Relaxed point defects in Gd2Pd2O7 (P21)

Each is one defect in a periodic cell, named by the atoms that it adds and removes. Nearby atoms may have rearranged, and its site needn't be the most stable one. Unless it was free, the lattice is the bulk crystal's, which may come from another functional.

One O vacancy (Gd16O55Pd16), relaxed in r2SCAN:
87
Lattice="7.6443 -5.4043 0.0049 0 -10.8086 0 1.897 -21.6173 -13.0413" pbc="T T T"
O 9.098 -27.353 -12.777
O 6.201 -32.789 -12.734
O 9.138 -32.777 -12.715
O 6.15 -27.377 -12.747
O 7.614 -30.548 -11.883
Gd 3.768 -28.456 -11.859
O 7.649 -25.168 -11.879
Gd 3.819 -23.13 -11.948
O 3.8 -26.228 -11.653
Pd 5.723 -31.154 -11.572
Pd 1.866 -25.671 -11.565
Pd 5.727 -25.722 -11.58
O 3.817 -20.924 -11.637
Pd 1.91 -20.327 -11.561
Gd 7.638 -28.307 -11.241
Gd 7.703 -22.928 -11.165
O 5.472 -29.402 -10.696
O 5.498 -23.988 -10.684
O 2.117 -23.913 -10.688
O 2.165 -18.632 -10.589
O 9.055 -32.169 -9.99
O 6.259 -26.808 -9.985
O 6.315 -21.421 -9.967
O 8.987 -26.738 -9.914
O 3.834 -22.389 -9.098
O 3.784 -17.087 -9.053
O 7.647 -29.062 -9.002
Pd 5.663 -28.476 -8.936
O 7.649 -23.815 -8.933
Pd 5.701 -23.094 -8.91
Pd 1.954 -23.019 -8.898
Pd 1.957 -17.833 -8.749
Gd 7.519 -25.909 -7.869
Gd 7.734 -20.402 -7.941
O 2.139 -13.82 -7.847
O 5.473 -24.619 -7.681
O 5.525 -19.197 -7.701
O 5.926 -21.924 -7.367
Gd 3.923 -20.801 -7.363
O 5.822 -16.511 -7.388
Gd 3.718 -15.347 -7.377
O 1.787 -21.855 -7.276
O 1.73 -16.635 -7.166
O 7.81 -24.7 -5.844
O 7.757 -19.301 -5.789
O 3.533 -19.211 -5.725
Gd 5.734 -23.451 -5.622
Gd 5.7 -18.02 -5.635
O 3.614 -13.804 -5.621
O 4.007 -21.892 -5.353
O 3.987 -16.486 -5.3
O 7.377 -16.57 -5.197
Gd 1.814 -12.298 -5.161
O 7.345 -22.014 -5.055
Gd 1.808 -17.659 -5.033
Pd 7.599 -14.961 -4.155
Pd 7.567 -20.358 -4.115
Pd 3.849 -14.95 -4.08
Pd 3.819 -9.542 -4.129
O 5.698 -19.7 -3.971
O 1.886 -15.56 -3.977
O 5.73 -14.317 -3.953
O 1.892 -10.202 -4.011
O 0.58 -13.261 -3.102
O 0.578 -7.882 -3.062
O 3.261 -13.287 -3.021
O 3.242 -7.887 -3.042
O 7.404 -15.823 -2.359
O 4.071 -10.46 -2.352
O 4.059 -15.885 -2.314
O 7.408 -10.427 -2.311
Gd 1.897 -14.813 -1.756
Gd 1.898 -9.409 -1.765
Pd 7.652 -17.596 -1.491
O 5.744 -12.794 -1.45
Pd 3.842 -12.208 -1.447
Pd 7.644 -12.203 -1.445
O 5.738 -7.381 -1.435
Pd 3.821 -6.823 -1.432
Gd 5.737 -14.997 -1.087
O 1.923 -11.655 -1.143
Gd 5.727 -9.581 -1.079
O 1.912 -6.261 -1.101
O 3.398 -8.479 -0.267
O 0.439 -8.431 -0.254
O 0.412 -2.984 -0.33
O 3.409 -3.037 -0.276
